Relaxed crystal structures

Cs3ScV2O8 (P-3m1), relaxed in r2SCAN:
{"group": "P-3m1", "cell": {"a": 5.914, "c": 8.342}, "sites": [["Cs", "1a", 0, 0, 0], ["Cs", "2d", "1/3", "2/3", 0.2576], ["Sc", "1b", 0, 0, 0.5], ["V", "2d", "1/3", "2/3", 0.7057], ["O", "2d", "1/3", "2/3", 0.9053], ["O", "6i", 0.1721, 0.8279, 0.6425]]}

ScVO4 (P-43m), relaxed in r2SCAN:
{"group": "P-43m", "cell": {"a": 4.275}, "sites": [["V", "1a", 0, 0, 0], ["Sc", "1b", 0.5, 0.5, 0.5], ["O", "4e", 0.2306, 0.2306, 0.2306]]}

ScV3O9 (R32), relaxed in r2SCAN:
{"group": "R32", "cell": {"a": 12.652, "c": 4.794}, "sites": [["Sc", "3a", 0, 0, 0], ["V", "9e", 0.1973, 0, 0.5], ["O", "9d", 0.4425, 0, 0], ["O", "18f", 0.1542, 0.0642, 0.2582]]}

ScVO4 (I41/amd), relaxed in PBEsol:
{"group": "I4_1/amd", "origin": 2, "cell": {"a": 6.77, "c": 6.074}, "sites": [["Sc", "4a", 0, 0.75, 0.125], ["V", "4b", 0, 0.25, 0.375], ["O", "16h", 0, 0.4435, 0.1961]]}
